Relaxed structures: amorphous In62Zn25Si13 oxide

A learned potential made each cell by melting and quenching, and DFT then relaxed it at 0 K.

A cell of the glass, with its volume free (In26O59Si5Zn10), relaxed in r2SCAN+rVV10:
100
Lattice="10.87 0 0 0 10.87 0 0 0 10.87" pbc="T T T"
O 6.295 5.921 0.023
Zn 3.173 2.612 0.076
Si 4.803 5.31 0.113
O 0.786 4.738 0.341
O 6.985 0.521 0.535
O 7.917 3.578 0.561
O 10.3 1.772 0.816
O 3.684 6.25 0.767
Zn 3.293 8.15 0.774
O 4.088 9.856 0.803
In 7.53 7.636 0.85
O 4.645 3.916 0.976
In 6.271 2.428 1.109
O 0.138 7.424 1.145
O 8.743 9.437 1.231
O 2.681 1.866 1.804
In 1.546 6.001 1.848
O 0.699 10.131 1.814
Zn 0.887 1.129 1.998
In 9.261 2.985 2.113
O 6.054 7.723 2.293
Zn 7.687 10.666 2.287
In 4.071 0.165 2.527
O 2.689 7.628 2.596
In 10.178 8.741 2.693
O 7.843 1.72 2.852
O 5.117 2.02 2.858
O 8.731 7.16 2.892
In 3.517 3.43 3.015
Zn 4.538 6.747 3.033
O 1.634 4.597 3.372
O 9.358 4.587 3.409
O 6.022 10.406 3.368
O 0.157 2.012 3.606
O 4.204 5.124 3.965
Si 8.758 6.002 4.034
O 2.68 10.721 4.024
In 6.63 8.471 4.172
O 8.567 9.697 4.157
In 6.511 1.38 4.382
Zn 0.056 3.793 4.359
In 2.502 8.677 4.398
O 0.387 8.947 4.407
O 7.253 5.972 4.665
O 4.554 8.071 4.665
In 1.26 0.961 5.062
O 3.146 2.761 5.141
O 9.826 6.323 5.247
In 2.566 5.151 5.349
Si 8.964 10.305 5.619
O 4.812 0.679 5.736
O 5.835 2.962 5.653
O 2.09 7.09 5.706
O 10.212 0.441 5.893
O 7.681 0.457 5.998
Si 4.404 2.234 6.053
O 0.712 4.132 6.121
O 8.678 3.547 6.197
In 0.164 7.862 6.172
In 6.868 4.721 6.35
Zn 4.99 7.418 6.406
O 6.573 8.569 6.411
O 9.225 9.139 6.745
O 4.969 5.449 6.802
O 1.433 9.402 6.926
O 1.566 1.351 7.083
In 9.905 5.071 7.059
In 5.907 10.377 7.091
In 8.268 2.021 7.529
O 4.066 2.405 7.631
Zn 1.849 3.243 7.559
O 2.562 5.055 7.619
O 7.904 6.001 7.757
In 0.15 10.786 7.924
O 10.553 6.913 8.017
Si 3.976 5.635 8.096
O 4.076 7.271 8.223
O 6.986 3.527 8.392
In 8.463 7.934 8.404
In 2.661 8.784 8.445
O 4.268 10.224 8.454
O 6.841 0.689 8.571
Zn 2.913 0.944 8.589
O 9.685 1.327 8.907
Zn 5.556 2.44 8.89
O 9.912 4.383 9.08
O 4.441 4.849 9.442
O 9.951 9.446 9.367
O 1.966 2.596 9.477
O 1.676 10.537 9.466
In 7.859 4.913 9.736
O 7.088 8.99 9.809
In 0.05 6.324 10.048
In 0.037 2.927 10.126
O 1.888 7.781 10.104
In 5.469 10.429 10.224
In 8.526 10.738 10.187
O 8.817 6.758 10.296
O 4.786 1.638 10.433
In 0.619 9.321 10.85

A cell of the glass, with its volume free (In24O58Si6Zn10), relaxed in r2SCAN+rVV10:
98
Lattice="10.8713 0 0 0 10.8713 0 0 0 10.8713" pbc="T T T"
O 2.19 5.316 0.489
O 8.868 10.351 0.555
O 7.526 2.368 0.683
O 10.738 3.817 0.672
Zn 8.824 4.484 0.928
O 3.307 8.254 0.97
In 8.002 8.386 1.035
O 0.254 8.98 1.008
In 5.01 10.465 0.974
O 3.195 0.446 1.515
Si 1.007 4.659 1.458
O 6.011 8.782 1.455
O 8.32 6.353 1.727
In 3.938 4.968 1.789
In 1.575 7.705 1.994
O 5.21 3.292 2.071
O 0.348 5.984 2.166
O 5.572 6.064 2.389
In 10.122 10.449 2.389
O 1.937 3.806 2.505
Zn 4.027 1.924 2.587
In 7.11 2.146 2.716
O 8.518 3.86 2.76
O 5.685 0.592 2.888
In 4.755 7.887 2.927
O 8.961 8.757 2.881
O 0.595 1.059 3.018
Zn 9.709 6.802 3.022
O 3.031 6.563 3.086
In 2.283 10.717 3.32
In 7.051 5.216 3.446
O 0.993 9.089 3.494
O 8.733 0.985 3.58
In 1.183 2.752 4.21
O 3.744 9.443 4.165
O 3.113 1.588 4.271
O 6.158 8.367 4.44
Zn 8.95 3.177 4.607
O 6.852 3.337 4.601
In 8.254 8.509 4.839
In 5.491 10.471 4.808
Zn 2.696 5.901 4.88
O 10.016 7.273 4.946
Si 8.751 0.457 5.159
O 10.461 4.147 5.163
O 7.607 6.25 5.159
O 9.918 10.226 5.275
O 7.46 10.386 5.43
O 2.373 4.105 5.48
In 0.508 8.754 5.521
O 4.528 6.034 5.717
O 2.058 7.362 6.015
O 8.667 1.778 6.082
Zn 3.23 8.927 6.221
O 5.367 1.073 6.336
O 1.204 1.947 6.311
In 3.433 2.159 6.307
In 9.296 5.822 6.358
In 6.028 7.412 6.35
In 6.718 2.707 6.582
O 1.655 9.857 6.806
O 4.982 9.199 6.874
O 4.784 3.628 7.004
In 0.805 3.955 6.963
Si 4.532 5.216 7.129
O 7.949 7.97 7.134
O 8.362 4.208 7.396
O 0.071 5.824 7.603
Zn 1.391 0.626 7.717
O 5.89 5.847 7.817
Zn 1.669 6.897 7.896
O 3.166 5.479 7.993
O 3.356 1.064 8.135
In 5.146 10.769 8.302
Si 8.224 8.812 8.529
O 9.821 9.04 8.559
O 7.399 10.239 8.591
O 6.778 2.73 8.77
O 1.335 3.375 8.863
Si 8.17 3.63 8.905
O 9.229 2.441 9.336
O 1.961 8.073 9.467
O 4.635 7.536 9.599
O 0.875 0.612 9.68
In 2.977 4.279 9.686
In 6.264 6.28 9.837
O 7.713 7.86 9.814
In 0.342 9.473 9.937
O 7.954 4.807 10.024
O 3.78 9.971 9.957
In 7.966 0.827 10.126
Zn 0.149 2.498 10.065
Zn 2.79 0.911 10.201
Si 3.433 8.374 10.195
O 5.81 0.706 10.267
O 4.931 4.862 10.598
O 3.555 2.583 10.693
In 5.635 2.851 10.735

A cell of the glass, with its volume free (In26O60Si5Zn11), relaxed in r2SCAN+rVV10:
102
Lattice="11.1055 0 0 0 11.1055 0 0 0 11.1055" pbc="T T T"
O 0.194 10.725 0.015
O 9.644 1.924 0.158
O 1.209 2.362 0.512
O 5.859 8.783 0.535
O 2.767 5.971 0.553
O 8.659 6.861 0.595
In 5.672 10.889 0.608
O 0.026 4.82 0.731
Zn 10.576 6.634 0.719
Zn 2.609 1.15 1.141
In 9.5 10.999 1.116
O 7.444 0.248 1.542
O 8.333 3.852 1.483
O 5.677 5.717 1.725
In 10.577 3.114 1.763
O 4.123 0.053 1.963
O 5.458 3.118 2.156
In 7.857 5.852 2.184
O 0.566 7.337 2.253
Zn 5.482 7.935 2.253
In 7.633 2.115 2.39
O 9.724 9.251 2.359
In 2.494 6.53 2.634
O 9.715 1.394 2.749
O 3.724 8.131 2.814
O 2.642 2.031 2.927
Si 5.247 4.569 2.875
Si 0.079 8.757 2.941
O 1.127 9.958 2.877
O 7.092 7.641 3.139
O 3.668 4.835 3.173
In 4.608 1.579 3.482
O 0.035 3.78 3.667
In 3.04 9.913 3.656
O 8.865 5.697 3.943
In 2.05 3.598 4.041
O 6.661 1.639 4.067
O 6.313 4.768 4.093
In 8.484 8.766 4.123
Zn 10.255 0.839 4.456
O 10.721 8.237 4.464
In 10.714 5.695 4.612
O 1.71 5.708 4.716
O 3.951 0.199 4.867
O 8.553 10.688 4.892
O 4.615 2.985 5.349
Zn 7.379 6.064 5.296
O 2.396 8.829 5.338
O 0.47 0.133 5.622
In 6.729 3.018 5.563
O 8.342 7.672 5.846
O 9.217 1.726 6.032
O 2.099 2.907 6.092
In 0.563 9.237 6.104
Si 8.255 0.393 6.288
O 5.523 9.21 6.258
O 6.772 1.067 6.616
O 7.895 4.302 6.61
Zn 3.746 8.569 6.638
In 4.944 0.073 6.663
Si 3.653 3.032 6.653
O 10.775 5.221 6.717
Zn 1.039 1.317 6.941
In 1.778 5.394 6.927
O 6.21 6.469 7.03
O 3.668 4.502 7.34
In 7.224 8.542 7.318
In 9.614 3.234 7.513
O 8.484 10.454 7.518
O 2.784 7.157 7.607
O 4.087 1.851 7.667
Zn 4.521 6.206 7.772
O 10.935 8.333 7.761
O 3.682 10.207 8.034
O 0.337 2.455 8.293
In 7.387 5.428 8.388
In 10.389 6.407 8.595
O 1.191 10.814 8.613
O 8.439 2.012 8.809
O 8.38 7.279 8.801
O 1.264 5.386 9.041
O 9.278 4.656 9.112
O 6.438 9.315 9.116
Zn 7.626 0.236 9.162
Si 2.684 10.502 9.28
In 10.718 9.468 9.517
Zn 4.455 1.988 9.631
O 4.516 6.738 9.671
In 2.272 7.127 9.819
Zn 4.811 8.668 9.862
In 0.201 1.394 10.039
O 6.547 4.463 10.012
O 6.055 1.031 10.137
O 2.857 9.11 10.157
O 3.094 0.614 10.282
O 0.17 7.567 10.263
O 3.661 3.537 10.422
O 8.831 10.036 10.354
In 8.225 3.257 10.453
In 7.694 8.296 10.577
In 1.727 4.235 10.789
In 4.808 5.133 10.977

A cell of the glass, with its volume free (In26O59Si5Zn10), relaxed in r2SCAN+rVV10:
100
Lattice="10.8635 0 0 0 10.8635 0 0 0 10.8635" pbc="T T T"
In 8.415 7.878 0.015
Si 1.773 2.273 0.1
In 7.293 4.395 0.226
Si 3.244 6.349 0.306
O 3.289 1.886 0.549
O 1.63 6.555 0.566
O 8.875 10.202 0.606
O 8.571 2.752 0.696
O 5.709 3.134 0.662
O 1.367 3.74 0.678
O 5.415 10.607 0.737
O 0.753 1.188 0.841
O 3.917 7.805 0.775
O 3.817 5.288 1.436
O 0.992 9.286 1.54
O 6.857 5.753 1.78
O 10.386 5.508 1.889
In 4.141 3.165 2.037
O 9.08 7.825 1.978
In 0.322 7.423 2.092
Zn 2.841 8.878 2.082
Si 5.399 10.784 2.371
Zn 0.956 4.249 2.545
Zn 8.733 2.49 2.557
Zn 8.569 5.926 2.617
In 8.76 9.787 2.656
O 5.37 1.455 2.946
In 5.026 6.164 2.888
In 0.661 1.3 2.989
O 4.026 10.108 2.958
O 2.354 2.631 3.139
O 6.677 10.006 3.074
O 9.471 0.69 3.359
O 10.47 3.116 3.387
O 3.147 7.392 3.545
O 4.693 4.185 3.88
O 1.771 5.173 4.07
O 0.581 7.511 4.218
O 1.448 10.736 4.2
O 7.918 2.774 4.309
O 6.022 7.152 4.416
O 8.624 5.627 4.509
Si 2.006 6.721 4.506
O 8.818 8.924 4.639
In 5.841 2.528 4.792
In 3.429 10.743 4.891
In 2.704 3.52 5.024
In 6.812 9.026 5.027
Zn 8.524 1.112 5.206
In 9.798 3.883 5.226
O 3.891 1.797 5.642
In 9.684 7.276 5.584
In 6.803 5.695 5.666
O 5.035 9.638 5.798
In 0.592 10.278 6.012
O 2.397 6.652 6.089
O 6.709 1.109 6.231
O 0.822 3.205 6.154
O 6.068 3.949 6.373
O 10.421 5.556 6.44
O 2.534 9.429 6.358
O 9.747 0.489 6.511
In 3.945 7.942 6.708
O 10.699 8.571 7.036
O 8.937 3.188 7.146
O 3.129 4.204 7.118
O 8.112 6.67 7.068
O 5.41 6.566 7.17
O 1.564 0.763 7.317
O 7.397 9.346 7.262
In 1.308 5.145 7.435
In 5.758 10.588 7.67
In 3.139 2.14 7.758
In 6.987 2.642 7.801
In 10.788 2.078 7.902
Zn 8.938 10.265 7.998
In 9.014 5.142 8.224
Zn 6.8 7.663 8.162
In 4.863 4.913 8.324
Zn 2.702 10.105 8.304
O 4.517 8.9 8.517
Si 0.21 8.202 8.598
O 4.101 0.512 8.726
O 4.934 2.891 8.665
O 0.625 6.668 8.803
O 10.798 4.134 8.857
O 7.052 4.499 8.981
O 6.941 0.977 9.193
O 9.874 0.65 9.251
O 1.271 9.269 9.263
O 1.684 2.238 9.365
O 9.708 8.628 9.405
O 3.571 5.878 9.664
O 6.625 7.899 10.03
In 5.128 1.534 10.339
O 8.973 5.849 10.326
Zn 5.017 8.87 10.432
Zn 8.409 1.093 10.566
In 0.138 5.216 10.649
In 0.048 10.296 10.733

A cell of the glass, with its volume free (In26O61Si6Zn10), relaxed in r2SCAN+rVV10:
103
Lattice="11.0279 0 0 0 11.0279 0 0 0 11.0279" pbc="T T T"
Zn 9.029 2.617 0.013
Zn 2.263 7.474 0.201
O 10.434 1.068 0.422
O 4.81 2.362 0.422
In 9.528 7.933 0.498
O 0.463 6.856 0.628
O 6.416 6.211 0.815
O 1.713 3.817 0.951
O 4.097 10.843 0.965
Si 6.085 7.812 1.073
O 7.519 8.571 1.099
Zn 8.915 0.136 1.361
O 9.616 4.038 1.425
In 1.115 1.519 1.468
Si 4.506 1.274 1.602
In 7.975 5.361 1.984
O 2.52 7.627 2.086
O 9.845 9.552 2.08
O 3.217 1.941 2.385
O 9.524 6.809 2.376
O 5.261 8.273 2.444
In 3.348 9.448 2.429
O 1.575 10.704 2.547
O 5.713 1.148 2.664
O 8.701 1.545 2.706
In 0.613 6.785 2.77
In 2.552 3.989 2.945
Zn 6.993 2.399 3.216
O 0.794 2.358 3.333
In 8.304 8.317 3.299
In 9.88 3.232 3.421
O 7.778 4.041 3.588
O 0.854 4.955 3.625
O 4.228 5.018 3.676
O 7.181 6.58 3.66
In 0.173 9.879 3.844
O 7.427 10.016 3.904
In 5.103 6.885 3.992
O 3.795 10.58 4.136
In 2.336 1.13 4.28
Zn 8.646 0.36 4.378
O 1.084 7.771 4.523
In 5.736 10.877 4.534
O 10.395 0.607 4.834
O 9.808 8.64 4.762
O 2.757 3.087 5.045
O 7.129 1.38 5.137
O 3.567 7.834 5.174
O 9.809 4.203 5.343
O 1.59 10.554 5.443
In 7.786 5.258 5.605
In 0.843 4.077 5.655
In 4.39 4.533 5.734
Si 2.1 7.291 5.692
O 5.704 6.269 5.935
O 6.361 3.674 6.046
O 8.035 7.593 6.135
O 2.128 5.718 6.178
O 4.861 1.491 6.271
Si 9.449 8.368 6.331
O 5.397 9.726 6.315
Si 6.395 2.11 6.413
In 3.292 9.735 6.473
In 0.153 0.348 6.731
O 0.965 2.394 7.007
O 9.52 9.848 7.02
In 6.3 7.952 7.144
O 1.914 8.213 7.057
O 10.358 7.352 7.218
In 3.277 2.149 7.619
O 4.025 4.122 7.665
O 8.157 5.229 7.734
O 2.51 0.166 7.846
O 7.046 1.58 7.819
Zn 5.823 10.809 7.936
Zn 9.913 5.583 8.287
Zn 2.57 5.202 8.494
O 7.029 9.439 8.533
O 4.199 8.929 8.623
O 10.587 0.496 8.718
In 0.651 7.976 8.742
O 5.793 6.778 8.868
O 0.704 5.854 9.006
In 8.72 10.48 8.957
O 4.736 0.931 9.089
In 0.545 2.257 9.153
O 2.289 3.351 9.217
Si 4.558 7.621 9.525
In 7.277 5.446 9.633
O 10.149 3.582 9.691
O 3.282 6.633 9.774
In 3.29 10.612 9.831
In 6.358 1.925 9.927
O 10.094 9.089 9.89
O 1.751 9.173 10.197
O 9.086 6.192 10.384
Zn 0.305 10.58 10.462
O 7.964 0.714 10.594
O 1.91 1.07 10.571
O 7.291 3.614 10.59
Zn 3.107 3.013 10.853
In 10.995 4.952 11.01
O 4.999 8.252 10.965

A cell of the glass, with its volume free (In26O60Si5Zn11), relaxed in r2SCAN+rVV10:
102
Lattice="10.9576 0 0 0 10.9576 0 0 0 10.9576" pbc="T T T"
In 6.182 3.626 0.173
O 4.628 2.18 0.341
In 0.464 5.944 0.286
O 8.747 8.167 0.335
Si 4.21 0.589 0.418
In 2.963 3.545 0.406
O 2.628 8.746 0.381
O 4.674 5.065 0.551
O 10.67 10.06 0.647
O 10.357 1.928 0.725
O 2.64 0.641 0.923
In 7.14 9.409 0.913
Zn 8.323 1.384 1.026
O 10.172 4.649 1.368
O 7.765 3.225 1.451
O 5.129 10.697 1.45
In 5.307 6.773 1.691
Si 2.26 8.219 1.831
O 1.099 7.05 1.918
O 8.088 10.851 2.132
O 2.041 3.684 2.301
In 0.033 3.006 2.467
O 3.575 7.513 2.521
O 6.43 8.518 2.667
In 10.231 10.361 2.72
Zn 8.316 4.541 2.761
O 6.777 5.88 2.848
O 1.719 9.378 2.918
In 2.741 0.387 2.998
O 3.942 2.056 3.108
O 0.737 1.02 3.196
O 9.767 8.491 3.373
In 6.006 10.44 3.476
Si 3.121 3.352 3.566
O 4.079 4.674 3.641
Zn 0.028 7.001 3.571
O 9.481 5.839 3.818
In 7.986 7.509 3.789
Zn 3.193 6.346 4.047
O 3.961 10.262 4.32
O 10.314 3.171 4.397
O 7.583 3.754 4.487
O 9.575 0.201 4.556
In 5.963 5.134 4.752
O 6.05 0.896 4.933
O 1.616 7.137 4.856
O 2.31 3.128 4.956
O 7.403 9.476 4.999
In 2.259 9.167 5.082
O 4.678 6.799 5.198
In 0.246 1.567 5.321
In 9.288 4.656 5.576
O 7.561 6.44 5.636
Si 8.689 10.308 5.599
In 7.113 2.282 5.991
O 1.02 10.604 6.026
O 5.5 3.82 6.345
O 9.378 9.022 6.384
In 4.872 10.926 6.408
Zn 3.589 3.408 6.46
Zn 1.543 6.205 6.576
O 8.509 0.499 6.755
O 3.388 9.422 6.812
O 10.886 5.155 6.86
In 4.448 7.621 7.007
In 7.578 7.957 7.02
O 3.581 1.539 7.179
O 8.319 3.587 7.192
O 0.529 2.033 7.337
O 5.937 9.143 7.505
O 2.731 4.9 7.559
In 10.952 9.546 7.611
Zn 1.972 0.709 7.676
O 6.179 1.184 7.721
O 0.94 7.695 7.749
In 6.755 4.578 8.053
O 5.721 6.349 8.182
In 1 3.788 8.335
Zn 10.349 6.461 8.307
O 8.558 7.009 8.502
In 7.87 0.426 8.745
Zn 4.7 1.851 8.79
O 3.638 7.706 8.993
O 1.338 10.427 9.039
O 5.124 3.711 9.196
O 9.561 9.85 9.241
In 4.014 5.619 9.346
Zn 1.924 8.482 9.521
In 5.104 9.135 9.544
O 10.576 4.853 9.561
O 4.215 0.084 9.824
O 1.811 2.492 9.904
O 6.836 10.19 10.026
O 8.024 1.98 10.104
O 7.561 4.899 10.103
Zn 7.608 6.853 10.152
O 0.078 7.774 10.198
O 2.22 5.243 10.382
In 9.241 3.653 10.638
Si 9.975 8.963 10.58
In 0.874 0.728 10.679
O 5.997 7.727 10.912
